Relaxed point defects in Mg3As2O8 (Cmce)

Each is one defect in a periodic cell, named by the atoms that it adds and removes. Nearby atoms may have rearranged, and its site needn't be the most stable one. Unless it was free, the lattice is the bulk crystal's, which may come from another functional.

One O vacancy (As12Mg18O47), relaxed in r2SCAN:
77
Lattice="6.0203 0 -8.1953 -3.0102 -5.6467 -8.1953 0 0 -24.5859" pbc="T T T"
As 3.133 -4.285 -36.026
As 0.029 -4.295 -33.783
Mg 3.017 -5.617 -32.821
O 1.374 -4.306 -32.775
O 4.42 -1.34 -32.772
Mg -1.464 -4.075 -30.928
O 3.022 -2.779 -30.929
O -0.006 -5.641 -30.75
O -2.951 -5.592 -30.73
Mg 1.531 -4.078 -30.739
O -0.014 -2.833 -30.477
O 1.64 -4.337 -28.696
O 4.648 -1.351 -28.726
O 1.411 -1.346 -28.7
As 3.038 -4.285 -27.745
O 3.03 -2.867 -26.842
O 0.01 -5.627 -26.679
Mg 1.516 -1.566 -26.655
Mg 4.551 -1.543 -26.654
O 3.011 -0.02 -26.646
O 5.99 -0.041 -26.617
O 0.008 -2.876 -26.493
As 0.017 -4.279 -25.562
O -1.357 -4.299 -24.594
O 1.414 -4.307 -24.617
O 1.61 -1.343 -24.593
O 4.402 -1.342 -24.587
As 3.009 -1.373 -23.657
O 3.019 -2.77 -22.716
O 0.029 -5.64 -22.551
Mg 1.519 -4.082 -22.558
Mg -1.474 -4.055 -22.549
O 0.045 -2.739 -22.367
As 0.026 -1.324 -21.455
Mg 0.021 -5.642 -20.485
O -1.596 -4.305 -20.506
O 1.62 -4.302 -20.512
O 4.696 -1.393 -20.5
O 1.424 -1.211 -20.511
Mg 3.17 -0.139 -20.538
As 3.009 -4.272 -19.555
O 2.996 -2.841 -18.665
O 3.004 -5.636 -18.471
O 0.013 -5.642 -18.429
Mg 4.532 -1.589 -18.431
Mg 1.48 -1.517 -18.445
O 0.016 -2.879 -18.269
As 0.017 -4.278 -17.34
Mg 2.992 -5.643 -16.423
O -1.381 -4.306 -16.395
O 1.405 -4.301 -16.383
O 1.647 -1.329 -16.391
O 4.428 -1.341 -16.398
As 3.034 -1.354 -15.447
O 3.057 -2.773 -14.531
Mg -1.481 -4.073 -14.351
O 0.018 0 -14.353
Mg 1.535 -4.069 -14.299
O 0.029 -2.769 -14.203
As 0.056 -1.37 -13.276
Mg 0.039 -5.618 -12.298
O -1.62 -4.309 -12.308
O 1.592 -4.3 -12.273
O 4.629 -1.369 -12.291
O 1.438 -1.334 -12.325
O 2.995 -2.892 -10.407
Mg 1.529 -1.608 -10.269
O 0.021 -0.003 -10.27
Mg 4.484 -1.603 -10.232
O 0.008 -2.876 -10.09
O -1.396 -4.314 -8.29
O 1.621 -1.348 -8.197
Mg 0.029 0 -8.216
As 3.016 -1.362 -7.253
O 3.02 -0.006 -6.163
O 0.005 -0.031 -6.15
As 0.007 -1.371 -5.037
